Relaxed structures from a DFT study of an adlayer of CN on Hf/N-terminated HfN(100)

They can include metastable forms and reference structures, such as a clean host or a free molecule. Learned potentials proposed many of the starting structures, and made any amorphous part.

A slab (C8Hf40N48), relaxed in rev-vdW-DF2 with the first 40 atoms held:
96
Lattice="10.1277 0 0 0 10.1277 0 0 0 25" pbc="T T F"
N 0.01 0 6
Hf 5.074 0 6
N 3.048 1.013 6
Hf 8.112 1.013 6
Hf 1.023 2.026 6
N 6.087 2.026 6
Hf 4.061 3.038 6
N 9.125 3.038 6
N 2.035 4.051 6
Hf 7.099 4.051 6
Hf 0.01 5.064 6
N 5.074 5.064 6
Hf 3.048 6.077 6
N 8.112 6.077 6
N 1.023 7.089 6
Hf 6.087 7.089 6
N 4.061 8.102 6
Hf 9.125 8.102 6
Hf 2.035 9.115 6
N 7.099 9.115 6
Hf 0.01 0 8.265
N 5.074 0 8.265
Hf 3.048 1.013 8.265
N 8.112 1.013 8.265
N 1.023 2.026 8.265
Hf 6.087 2.026 8.265
N 4.061 3.038 8.265
Hf 9.125 3.038 8.265
Hf 2.035 4.051 8.265
N 7.099 4.051 8.265
N 0.01 5.064 8.265
Hf 5.074 5.064 8.265
N 3.048 6.077 8.265
Hf 8.112 6.077 8.265
Hf 1.023 7.089 8.265
N 6.087 7.089 8.265
Hf 4.061 8.102 8.265
N 9.125 8.102 8.265
N 2.035 9.115 8.265
Hf 7.099 9.115 8.265
Hf 5.086 0.04 10.523
Hf 8.074 1.024 10.519
Hf 1.024 2.028 10.503
N 6.085 2.026 10.53
Hf 4.097 3.026 10.524
Hf 7.085 4.011 10.521
Hf 0.023 5.105 10.519
Hf 3.008 6.092 10.521
N 1.024 7.09 10.511
Hf 6.087 7.09 10.497
Hf 9.168 8.088 10.525
Hf 2.021 9.076 10.527
N 0.008 0 10.57
N 3.044 1.011 10.611
N 9.129 3.044 10.603
N 2.038 4.049 10.607
N 5.07 5.069 10.608
N 8.108 6.073 10.597
N 4.066 8.106 10.597
N 7.104 9.11 10.609
N 5.074 0.005 12.716
N 8.11 1.01 12.714
N 4.06 3.042 12.717
N 7.099 4.04 12.719
N 0.014 5.078 12.718
N 3.03 6.079 12.72
N 9.151 8.098 12.739
N 2.028 9.1 12.739
Hf 3.046 1.034 12.845
N 1.021 2.03 12.766
Hf 9.118 3.022 12.83
Hf 2.01 4.093 12.832
Hf 5.091 5.056 12.838
Hf 8.125 6.094 12.824
N 6.089 7.091 12.752
Hf 4.048 8.088 12.826
Hf 7.091 9.118 12.839
Hf 0.026 10.119 12.791
Hf 6.088 2.02 13.686
Hf 1.024 7.078 13.822
C 6.709 0.2 14.992
C 4.265 1.402 14.991
C 7.926 2.606 14.988
C 5.477 3.837 14.995
N 1.616 5.275 15.016
C 9.263 6.399 14.989
C 2.944 7.664 14.989
C 0.228 9.472 14.983
N 3.161 1.016 15.143
N 9.046 2.945 15.14
N 5.075 4.937 15.129
N 8.151 6.033 15.123
N 4.043 8.069 15.123
N 7.116 9.23 15.138
C 1.992 4.18 15.252
N 0.543 8.54 15.627

A slab (C8Hf40N48), relaxed in rev-vdW-DF2 with the first 40 atoms held:
96
Lattice="10.1277 0 0 0 10.1277 0 0 0 25" pbc="T T F"
N 0.01 0 6
Hf 5.074 0 6
N 3.048 1.013 6
Hf 8.112 1.013 6
Hf 1.023 2.026 6
N 6.087 2.026 6
Hf 4.061 3.038 6
N 9.125 3.038 6
N 2.035 4.051 6
Hf 7.099 4.051 6
Hf 0.01 5.064 6
N 5.074 5.064 6
Hf 3.048 6.077 6
N 8.112 6.077 6
N 1.023 7.089 6
Hf 6.087 7.089 6
N 4.061 8.102 6
Hf 9.125 8.102 6
Hf 2.035 9.115 6
N 7.099 9.115 6
Hf 0.01 0 8.265
N 5.074 0 8.265
Hf 3.048 1.013 8.265
N 8.112 1.013 8.265
N 1.023 2.026 8.265
Hf 6.087 2.026 8.265
N 4.061 3.038 8.265
Hf 9.125 3.038 8.265
Hf 2.035 4.051 8.265
N 7.099 4.051 8.265
N 0.01 5.064 8.265
Hf 5.074 5.064 8.265
N 3.048 6.077 8.265
Hf 8.112 6.077 8.265
Hf 1.023 7.089 8.265
N 6.087 7.089 8.265
Hf 4.061 8.102 8.265
N 9.125 8.102 8.265
N 2.035 9.115 8.265
Hf 7.099 9.115 8.265
Hf 5.086 0.026 10.502
Hf 8.085 1.028 10.511
Hf 1.01 2.03 10.493
Hf 4.091 3.038 10.505
Hf 7.101 4.017 10.513
Hf 0.019 5.101 10.524
Hf 3.012 6.093 10.519
N 1.024 7.088 10.534
Hf 6.09 7.087 10.497
Hf 9.163 8.09 10.521
Hf 2.018 9.072 10.515
N 0.006 0.004 10.612
N 3.046 1.013 10.613
N 6.083 2.025 10.601
N 9.131 3.042 10.595
N 2.035 4.047 10.616
N 5.078 5.069 10.627
N 8.105 6.075 10.613
N 4.065 8.104 10.608
N 7.103 9.111 10.629
N 8.134 1.028 12.707
N 1.024 2.023 12.743
N 4.032 3.07 12.695
N 7.135 4.047 12.71
N 0.011 5.083 12.711
N 3.053 6.076 12.709
N 9.131 8.103 12.718
N 2.031 9.105 12.713
N 5.063 10.093 12.691
Hf 3.038 1.02 12.832
Hf 2.026 4.061 12.835
Hf 8.121 6.091 12.842
N 6.089 7.089 12.761
Hf 4.066 8.096 12.836
Hf 0.019 10.121 12.841
Hf 9.088 3.017 12.925
Hf 5.088 5.046 12.882
Hf 7.081 9.135 12.883
Hf 6.01 2.001 13.381
Hf 1.038 7.059 13.689
C 6.802 0.482 14.943
C 4.316 1.421 14.877
C 5.724 3.689 14.946
N 9.061 3.02 15.012
N 1.643 5.269 14.955
C 9.328 6.503 15.008
C 2.868 7.68 14.998
C 0.443 8.889 14.987
N 3.229 1.026 15.113
N 5.242 4.757 15.11
N 8.195 6.196 15.12
N 3.978 8.056 15.121
N 7.08 9.472 15.109
N 0.078 10.002 15.114
C 2.049 4.196 15.239
C 9.011 2.995 16.199

A slab (C8Hf40N48), relaxed in rev-vdW-DF2 with the first 40 atoms held:
96
Lattice="10.1277 0 0 0 10.1277 0 0 0 25" pbc="T T F"
N 0.01 0 6
Hf 5.074 0 6
N 3.048 1.013 6
Hf 8.112 1.013 6
Hf 1.023 2.026 6
N 6.087 2.026 6
Hf 4.061 3.038 6
N 9.125 3.038 6
N 2.035 4.051 6
Hf 7.099 4.051 6
Hf 0.01 5.064 6
N 5.074 5.064 6
Hf 3.048 6.077 6
N 8.112 6.077 6
N 1.023 7.089 6
Hf 6.087 7.089 6
N 4.061 8.102 6
Hf 9.125 8.102 6
Hf 2.035 9.115 6
N 7.099 9.115 6
Hf 0.01 0 8.265
N 5.074 0 8.265
Hf 3.048 1.013 8.265
N 8.112 1.013 8.265
N 1.023 2.026 8.265
Hf 6.087 2.026 8.265
N 4.061 3.038 8.265
Hf 9.125 3.038 8.265
Hf 2.035 4.051 8.265
N 7.099 4.051 8.265
N 0.01 5.064 8.265
Hf 5.074 5.064 8.265
N 3.048 6.077 8.265
Hf 8.112 6.077 8.265
Hf 1.023 7.089 8.265
N 6.087 7.089 8.265
Hf 4.061 8.102 8.265
N 9.125 8.102 8.265
N 2.035 9.115 8.265
Hf 7.099 9.115 8.265
Hf 5.085 0.023 10.499
Hf 8.095 1.01 10.518
Hf 1.015 2.003 10.497
Hf 4.091 3.038 10.5
Hf 7.09 4.017 10.507
Hf 0.02 5.107 10.514
Hf 3.018 6.097 10.514
Hf 6.092 7.085 10.496
Hf 9.169 8.113 10.534
Hf 1.999 9.085 10.531
N 0.005 0.003 10.643
N 3.049 1.009 10.605
N 6.082 2.022 10.597
N 9.133 3.042 10.618
N 2.034 4.048 10.61
N 5.077 5.07 10.623
N 8.107 6.077 10.617
N 1.023 7.091 10.557
N 4.061 8.107 10.615
N 7.104 9.105 10.623
N 8.079 1.02 12.673
N 1.079 2.034 12.687
N 4.034 3.066 12.689
N 7.14 4.037 12.721
N 0.01 5.075 12.7
N 3.049 6.08 12.697
N 9.13 8.113 12.738
N 2.024 9.122 12.731
N 5.063 10.088 12.689
Hf 3.038 1.018 12.822
Hf 9.08 3.027 12.848
Hf 2.032 4.063 12.82
Hf 8.115 6.09 12.844
N 6.088 7.084 12.763
Hf 4.074 8.09 12.846
Hf 5.093 5.038 12.874
Hf 7.088 9.139 12.867
Hf 0.019 0.003 13.106
Hf 6.015 1.99 13.373
Hf 1.034 7.054 13.604
C 9.68 1.575 14.787
C 6.8 0.464 14.942
C 4.306 1.419 14.873
C 5.735 3.678 14.946
N 1.635 5.277 14.915
C 9.364 6.476 14.966
C 2.824 7.677 14.96
N 3.211 1.047 15.111
N 9.305 2.655 15.09
N 5.244 4.742 15.108
N 8.258 6.094 15.115
N 3.94 8.03 15.114
C 0.355 9.085 15.107
N 7.1 9.46 15.113
C 2.019 4.205 15.232
N 0.456 8.758 16.229

A slab (C8Hf40N48), relaxed in rev-vdW-DF2 with the first 40 atoms held:
96
Lattice="10.1277 0 0 0 10.1277 0 0 0 25" pbc="T T F"
N 0.01 0 6
Hf 5.074 0 6
N 3.048 1.013 6
Hf 8.112 1.013 6
Hf 1.023 2.026 6
N 6.087 2.026 6
Hf 4.061 3.038 6
N 9.125 3.038 6
N 2.035 4.051 6
Hf 7.099 4.051 6
Hf 0.01 5.064 6
N 5.074 5.064 6
Hf 3.048 6.077 6
N 8.112 6.077 6
N 1.023 7.089 6
Hf 6.087 7.089 6
N 4.061 8.102 6
Hf 9.125 8.102 6
Hf 2.035 9.115 6
N 7.099 9.115 6
Hf 0.01 0 8.265
N 5.074 0 8.265
Hf 3.048 1.013 8.265
N 8.112 1.013 8.265
N 1.023 2.026 8.265
Hf 6.087 2.026 8.265
N 4.061 3.038 8.265
Hf 9.125 3.038 8.265
Hf 2.035 4.051 8.265
N 7.099 4.051 8.265
N 0.01 5.064 8.265
Hf 5.074 5.064 8.265
N 3.048 6.077 8.265
Hf 8.112 6.077 8.265
Hf 1.023 7.089 8.265
N 6.087 7.089 8.265
Hf 4.061 8.102 8.265
N 9.125 8.102 8.265
N 2.035 9.115 8.265
Hf 7.099 9.115 8.265
Hf 5.088 0.041 10.52
Hf 8.073 1.022 10.516
Hf 1.023 2.025 10.499
N 6.088 2.026 10.53
Hf 4.099 3.026 10.521
Hf 7.083 4.013 10.517
Hf 0.02 5.102 10.518
Hf 3.011 6.092 10.518
N 1.024 7.088 10.53
Hf 6.087 7.09 10.496
Hf 9.166 8.087 10.519
Hf 2.024 9.076 10.52
N 0.008 0.003 10.605
N 3.045 1.011 10.609
N 9.128 3.04 10.61
N 2.037 4.048 10.613
N 5.07 5.07 10.606
N 8.106 6.074 10.606
N 4.067 8.107 10.607
N 7.104 9.108 10.606
N 5.079 0.013 12.717
N 8.106 1.005 12.708
N 4.069 3.042 12.719
N 7.096 4.044 12.71
N 0.001 5.07 12.71
N 3.043 6.081 12.709
N 9.139 8.098 12.718
N 2.038 9.106 12.717
Hf 3.058 1.036 12.84
N 1.021 2.027 12.76
Hf 9.106 3.018 12.826
Hf 2.01 4.07 12.833
Hf 5.085 5.057 12.838
Hf 8.119 6.088 12.837
N 6.086 7.089 12.754
Hf 4.055 8.09 12.839
Hf 7.088 9.12 12.838
Hf 0.028 10.117 12.833
Hf 6.111 2.029 13.688
Hf 1.029 7.074 13.689
N 7.922 2.623 14.944
N 1.627 5.274 14.947
C 6.702 0.199 15.005
C 4.28 1.415 14.986
C 5.492 3.848 15.006
C 9.326 6.482 15.005
C 2.851 7.693 15.005
C 0.423 8.911 14.986
N 3.178 1.021 15.129
N 5.09 4.95 15.126
N 8.217 6.103 15.126
N 3.956 8.084 15.126
N 7.072 9.214 15.126
N 0.042 10.018 15.129
C 8.999 2.999 15.254
C 2.016 4.199 15.251

A slab (C9Hf40N49), relaxed in rev-vdW-DF2 with the first 40 atoms held:
98
Lattice="10.1277 0 0 0 10.1277 0 0 0 25" pbc="T T F"
N 0.01 0 6
Hf 5.074 0 6
N 3.048 1.013 6
Hf 8.112 1.013 6
Hf 1.023 2.026 6
N 6.087 2.026 6
Hf 4.061 3.038 6
N 9.125 3.038 6
N 2.035 4.051 6
Hf 7.099 4.051 6
Hf 0.01 5.064 6
N 5.074 5.064 6
Hf 3.048 6.077 6
N 8.112 6.077 6
N 1.023 7.089 6
Hf 6.087 7.089 6
N 4.061 8.102 6
Hf 9.125 8.102 6
Hf 2.035 9.115 6
N 7.099 9.115 6
Hf 0.01 0 8.265
N 5.074 0 8.265
Hf 3.048 1.013 8.265
N 8.112 1.013 8.265
N 1.023 2.026 8.265
Hf 6.087 2.026 8.265
N 4.061 3.038 8.265
Hf 9.125 3.038 8.265
Hf 2.035 4.051 8.265
N 7.099 4.051 8.265
N 0.01 5.064 8.265
Hf 5.074 5.064 8.265
N 3.048 6.077 8.265
Hf 8.112 6.077 8.265
Hf 1.023 7.089 8.265
N 6.087 7.089 8.265
Hf 4.061 8.102 8.265
N 9.125 8.102 8.265
N 2.035 9.115 8.265
Hf 7.099 9.115 8.265
Hf 5.077 0.045 10.53
Hf 8.102 1.01 10.535
Hf 1.038 2.002 10.493
N 6.094 2.015 10.541
Hf 4.089 3.006 10.521
Hf 7.076 3.998 10.507
Hf 0.021 5.108 10.496
Hf 3.009 6.103 10.506
N 1.027 7.099 10.531
Hf 6.086 7.093 10.488
Hf 9.179 8.109 10.528
N 9.123 3.044 10.572
N 2.045 4.053 10.596
N 5.062 5.067 10.607
N 8.105 6.072 10.597
N 4.062 8.112 10.621
Hf 2.009 9.106 10.558
N 7.1 9.11 10.619
N 0.013 0 10.652
N 3.052 1.009 10.673
N 1.001 2.114 12.627
N 5.075 0.009 12.731
N 8.153 1.008 12.735
N 4.05 3.028 12.724
N 7.096 4.026 12.696
N 0.022 5.063 12.683
N 3.022 6.077 12.701
N 6.084 7.085 12.749
N 9.124 8.077 12.71
N 2.029 9.111 12.747
Hf 9.134 3.034 12.786
Hf 2.025 4.078 12.807
Hf 5.084 5.063 12.828
Hf 8.088 6.083 12.817
Hf 4.05 8.086 12.848
Hf 7.097 9.094 12.842
Hf 3.106 1.059 13.065
Hf 0.067 10.098 13.1
Hf 6.134 2.023 13.681
Hf 0.987 6.963 13.706
C 1.605 1.079 14.771
C 6.761 0.173 14.944
C 8.41 2.869 14.94
C 5.437 3.849 14.931
C 9.268 6.237 14.923
N 1.619 5.202 14.958
C 2.835 7.63 14.981
C 0.084 8.879 15.018
C 4.512 1.386 15.12
N 5.041 4.946 15.103
N 8.137 5.952 15.1
N 3.925 8.06 15.105
N 7.104 9.186 15.123
C 2.029 4.13 15.242
N 0.533 1.092 15.261
N 7.561 2.559 15.693
N 0.341 8.189 15.936
N 3.776 1.01 15.954

A slab (C9Hf40N49), relaxed in rev-vdW-DF2 with the first 40 atoms held:
98
Lattice="10.1277 0 0 0 10.1277 0 0 0 25" pbc="T T F"
N 0.01 0 6
Hf 5.074 0 6
N 3.048 1.013 6
Hf 8.112 1.013 6
Hf 1.023 2.026 6
N 6.087 2.026 6
Hf 4.061 3.038 6
N 9.125 3.038 6
N 2.035 4.051 6
Hf 7.099 4.051 6
Hf 0.01 5.064 6
N 5.074 5.064 6
Hf 3.048 6.077 6
N 8.112 6.077 6
N 1.023 7.089 6
Hf 6.087 7.089 6
N 4.061 8.102 6
Hf 9.125 8.102 6
Hf 2.035 9.115 6
N 7.099 9.115 6
Hf 0.01 0 8.265
N 5.074 0 8.265
Hf 3.048 1.013 8.265
N 8.112 1.013 8.265
N 1.023 2.026 8.265
Hf 6.087 2.026 8.265
N 4.061 3.038 8.265
Hf 9.125 3.038 8.265
Hf 2.035 4.051 8.265
N 7.099 4.051 8.265
N 0.01 5.064 8.265
Hf 5.074 5.064 8.265
N 3.048 6.077 8.265
Hf 8.112 6.077 8.265
Hf 1.023 7.089 8.265
N 6.087 7.089 8.265
Hf 4.061 8.102 8.265
N 9.125 8.102 8.265
N 2.035 9.115 8.265
Hf 7.099 9.115 8.265
Hf 8.092 1.011 10.506
Hf 1.042 2.001 10.494
Hf 4.076 3.007 10.524
Hf 7.093 4.087 10.532
Hf 10.105 5.08 10.496
Hf 3.071 6.08 10.497
Hf 9.085 8.099 10.527
Hf 2.061 9.127 10.516
N 3.048 1.004 10.629
N 9.128 3.037 10.6
N 2.036 4.049 10.608
N 5.069 5.062 10.63
N 8.113 6.085 10.582
N 1.016 7.096 10.604
Hf 6.108 7.095 10.56
N 0.011 10.121 10.585
Hf 5.068 10.123 10.559
N 6.095 2.03 10.662
N 4.064 8.1 10.665
N 7.095 9.123 10.655
N 5.076 0.012 12.703
N 8.178 1.043 12.684
N 0.997 2.007 12.667
N 4.04 2.987 12.676
N 7.144 4.093 12.685
N 0.031 5.048 12.669
N 2.974 6.057 12.686
N 6.103 7.086 12.696
N 9.114 8.142 12.722
N 2.015 9.093 12.717
Hf 9.127 3.035 12.839
Hf 2.037 4.053 12.837
Hf 1.035 7.093 12.823
Hf 0.019 0.009 12.899
Hf 5.094 5.076 13.027
Hf 6.073 2.043 13.078
Hf 4.055 8.075 13.095
Hf 7.1 9.133 13.113
Hf 3.032 1.036 13.239
Hf 8.199 6.062 13.436
C 6.71 0.766 14.816
C 2.412 2.632 14.819
C 5.474 3.761 14.811
C 4.464 6.308 14.813
C 3.745 9.438 14.85
C 8.603 4.322 14.91
C 9.954 6.614 14.885
C 7.22 7.782 14.908
N 0.223 0.101 14.965
N 9.019 3.229 15.081
N 2.074 3.736 15.073
N 0.924 6.995 15.088
N 3.571 0.3 15.469
N 5.609 2.889 15.592
N 7.277 6.799 15.559
N 4.03 7.068 15.6
N 7.162 10.118 15.58
C 0.339 0.202 16.147

A slab (C9Hf40N49), relaxed in rev-vdW-DF2 with the first 40 atoms held:
98
Lattice="10.1277 0 0 0 10.1277 0 0 0 25" pbc="T T F"
N 0.01 0 6
Hf 5.074 0 6
N 3.048 1.013 6
Hf 8.112 1.013 6
Hf 1.023 2.026 6
N 6.087 2.026 6
Hf 4.061 3.038 6
N 9.125 3.038 6
N 2.035 4.051 6
Hf 7.099 4.051 6
Hf 0.01 5.064 6
N 5.074 5.064 6
Hf 3.048 6.077 6
N 8.112 6.077 6
N 1.023 7.089 6
Hf 6.087 7.089 6
N 4.061 8.102 6
Hf 9.125 8.102 6
Hf 2.035 9.115 6
N 7.099 9.115 6
Hf 0.01 0 8.265
N 5.074 0 8.265
Hf 3.048 1.013 8.265
N 8.112 1.013 8.265
N 1.023 2.026 8.265
Hf 6.087 2.026 8.265
N 4.061 3.038 8.265
Hf 9.125 3.038 8.265
Hf 2.035 4.051 8.265
N 7.099 4.051 8.265
N 0.01 5.064 8.265
Hf 5.074 5.064 8.265
N 3.048 6.077 8.265
Hf 8.112 6.077 8.265
Hf 1.023 7.089 8.265
N 6.087 7.089 8.265
Hf 4.061 8.102 8.265
N 9.125 8.102 8.265
N 2.035 9.115 8.265
Hf 7.099 9.115 8.265
Hf 8.091 1.013 10.506
Hf 1.042 2.002 10.494
Hf 4.077 3.013 10.531
Hf 7.089 4.088 10.541
Hf 10.104 5.078 10.496
Hf 3.069 6.08 10.496
Hf 9.086 8.097 10.528
Hf 2.057 9.129 10.511
Hf 5.07 0.003 10.553
N 3.048 1.007 10.629
N 9.126 3.038 10.601
N 2.034 4.047 10.607
N 8.114 6.084 10.577
N 1.017 7.096 10.605
Hf 6.108 7.095 10.559
N 4.065 8.103 10.641
N 0.009 10.121 10.584
N 6.094 2.033 10.66
N 5.067 5.063 10.658
N 7.094 9.121 10.659
N 5.072 0.026 12.705
N 8.177 1.044 12.681
N 0.994 2.005 12.667
N 4.038 2.997 12.679
N 7.14 4.101 12.69
N 0.032 5.046 12.67
N 2.977 6.041 12.68
N 6.111 7.067 12.697
N 9.117 8.137 12.723
N 2.007 9.102 12.712
Hf 9.125 3.034 12.838
Hf 2.038 4.047 12.841
Hf 1.038 7.093 12.822
Hf 0.019 0.007 12.899
Hf 6.076 2.03 13.096
Hf 5.085 5.106 13.054
Hf 4.051 8.102 13.055
Hf 7.102 9.125 13.104
Hf 3.032 1.029 13.242
Hf 8.208 6.057 13.445
C 6.739 0.728 14.81
C 2.42 2.618 14.824
C 5.488 3.751 14.796
C 4.295 6.715 14.814
C 8.609 4.31 14.913
C 9.978 6.608 14.891
C 7.22 7.785 14.904
C 3.719 9.403 14.864
N 0.211 0.092 14.966
N 9.014 3.213 15.083
N 2.05 3.714 15.07
N 0.948 6.987 15.097
N 3.525 0.246 15.506
N 5.586 2.81 15.499
N 4.353 5.843 15.602
N 7.305 6.801 15.551
N 7.174 10.095 15.597
C 0.306 0.168 16.152

A slab (C10Hf40N50), relaxed in rev-vdW-DF2 with the first 40 atoms held:
100
Lattice="10.1277 0 0 0 10.1277 0 0 0 25" pbc="T T F"
N 0.01 0 6
Hf 5.074 0 6
N 3.048 1.013 6
Hf 8.112 1.013 6
Hf 1.023 2.026 6
N 6.087 2.026 6
Hf 4.061 3.038 6
N 9.125 3.038 6
N 2.035 4.051 6
Hf 7.099 4.051 6
Hf 0.01 5.064 6
N 5.074 5.064 6
Hf 3.048 6.077 6
N 8.112 6.077 6
N 1.023 7.089 6
Hf 6.087 7.089 6
N 4.061 8.102 6
Hf 9.125 8.102 6
Hf 2.035 9.115 6
N 7.099 9.115 6
Hf 0.01 0 8.265
N 5.074 0 8.265
Hf 3.048 1.013 8.265
N 8.112 1.013 8.265
N 1.023 2.026 8.265
Hf 6.087 2.026 8.265
N 4.061 3.038 8.265
Hf 9.125 3.038 8.265
Hf 2.035 4.051 8.265
N 7.099 4.051 8.265
N 0.01 5.064 8.265
Hf 5.074 5.064 8.265
N 3.048 6.077 8.265
Hf 8.112 6.077 8.265
Hf 1.023 7.089 8.265
N 6.087 7.089 8.265
Hf 4.061 8.102 8.265
N 9.125 8.102 8.265
N 2.035 9.115 8.265
Hf 7.099 9.115 8.265
Hf 5.076 0.01 10.534
Hf 8.113 1.022 10.532
Hf 1.021 2.034 10.532
Hf 4.057 3.046 10.532
Hf 7.092 4.059 10.532
Hf 0.001 5.072 10.533
Hf 3.039 6.085 10.535
Hf 6.082 7.098 10.54
Hf 9.125 8.111 10.541
Hf 2.038 9.125 10.538
N 0.012 0.003 10.639
N 3.05 1.017 10.634
N 6.086 2.029 10.632
N 9.122 3.042 10.632
N 2.03 4.056 10.634
N 5.068 5.07 10.637
N 8.107 6.084 10.639
N 1.02 7.095 10.64
N 4.061 8.106 10.641
N 7.101 9.117 10.642
N 5.093 0.012 12.662
N 8.128 1.021 12.66
N 1.03 2.03 12.659
N 4.057 3.039 12.657
N 7.083 4.048 12.654
N 10.114 5.058 12.657
N 3.025 6.071 12.667
N 6.077 7.087 12.679
N 9.132 8.106 12.679
N 2.053 9.126 12.67
Hf 0.023 0.004 13.086
Hf 3.057 1.014 13.086
Hf 6.086 2.023 13.082
Hf 9.115 3.031 13.079
Hf 2.02 4.043 13.075
Hf 5.059 5.057 13.074
Hf 8.108 6.069 13.079
Hf 1.029 7.084 13.084
Hf 4.073 8.102 13.085
Hf 7.112 9.12 13.085
C 6.669 0.684 14.789
C 9.662 1.684 14.791
C 2.511 2.683 14.792
C 5.483 3.672 14.79
C 8.453 4.65 14.787
C 1.329 5.649 14.791
C 4.404 6.68 14.798
C 7.555 7.735 14.802
C 0.569 8.777 14.798
C 3.648 9.8 14.791
N 2.737 1.806 15.547
N 5.628 2.765 15.528
N 8.562 3.739 15.527
N 1.44 4.751 15.546
N 1.052 7.977 15.517
N 4.144 9.012 15.514
N 7.098 10.018 15.548
N 9.988 0.855 15.562
N 4.582 5.808 15.57
N 7.905 6.904 15.562

A slab (C10Hf40N50), relaxed in rev-vdW-DF2 with the first 40 atoms held:
100
Lattice="10.1277 0 0 0 10.1277 0 0 0 25" pbc="T T F"
N 0.01 0 6
Hf 5.074 0 6
N 3.048 1.013 6
Hf 8.112 1.013 6
Hf 1.023 2.026 6
N 6.087 2.026 6
Hf 4.061 3.038 6
N 9.125 3.038 6
N 2.035 4.051 6
Hf 7.099 4.051 6
Hf 0.01 5.064 6
N 5.074 5.064 6
Hf 3.048 6.077 6
N 8.112 6.077 6
N 1.023 7.089 6
Hf 6.087 7.089 6
N 4.061 8.102 6
Hf 9.125 8.102 6
Hf 2.035 9.115 6
N 7.099 9.115 6
Hf 0.01 0 8.265
N 5.074 0 8.265
Hf 3.048 1.013 8.265
N 8.112 1.013 8.265
N 1.023 2.026 8.265
Hf 6.087 2.026 8.265
N 4.061 3.038 8.265
Hf 9.125 3.038 8.265
Hf 2.035 4.051 8.265
N 7.099 4.051 8.265
N 0.01 5.064 8.265
Hf 5.074 5.064 8.265
N 3.048 6.077 8.265
Hf 8.112 6.077 8.265
Hf 1.023 7.089 8.265
N 6.087 7.089 8.265
Hf 4.061 8.102 8.265
N 9.125 8.102 8.265
N 2.035 9.115 8.265
Hf 7.099 9.115 8.265
Hf 8.11 1.019 10.521
Hf 1.016 2.033 10.516
Hf 4.066 3.04 10.519
Hf 7.115 4.049 10.544
Hf 0.011 5.063 10.544
Hf 6.069 7.093 10.542
Hf 9.14 8.095 10.541
Hf 2.036 9.1 10.547
Hf 5.067 10.122 10.524
N 3.043 1.014 10.649
N 6.086 2.026 10.633
N 9.126 3.039 10.624
N 2.039 4.053 10.644
N 5.076 5.063 10.647
Hf 3.045 6.089 10.55
N 8.109 6.078 10.646
N 1.024 7.08 10.626
N 4.059 8.11 10.634
N 7.102 9.115 10.618
N 0.011 10.124 10.638
N 1.014 2.042 12.64
N 4.061 3.038 12.649
N 5.053 0.006 12.663
N 8.109 1.041 12.654
N 7.123 4.036 12.678
N 0.02 5.051 12.676
N 3.035 6.102 12.674
N 6.062 7.096 12.675
N 9.162 8.076 12.682
N 2.039 9.085 12.676
Hf 10.124 0.01 13.013
Hf 5.094 5.041 13.041
Hf 8.092 6.127 13.027
Hf 7.099 9.116 13.023
Hf 3.035 1.063 13.062
Hf 6.098 2.012 13.067
Hf 2.05 4.01 13.063
Hf 9.132 2.986 13.182
Hf 1.054 6.971 13.206
Hf 4.026 8.224 13.185
N 9.661 1.444 14.726
N 2.529 2.534 14.718
C 6.673 0.287 14.808
C 5.628 3.376 14.801
C 8.543 4.832 14.797
N 1.621 5.318 14.774
C 4.618 6.373 14.774
C 7.515 7.823 14.823
C 0.45 8.865 14.817
N 3.463 9.878 14.764
N 4.277 7.369 15.305
N 0.808 7.843 15.289
N 8.85 3.838 15.353
N 6.418 1.127 15.594
N 5.359 4.211 15.588
C 9.852 0.819 15.73
N 7.743 7.032 15.664
C 2.503 2.511 15.919
C 3.377 10.054 15.948
C 1.704 5.154 15.959
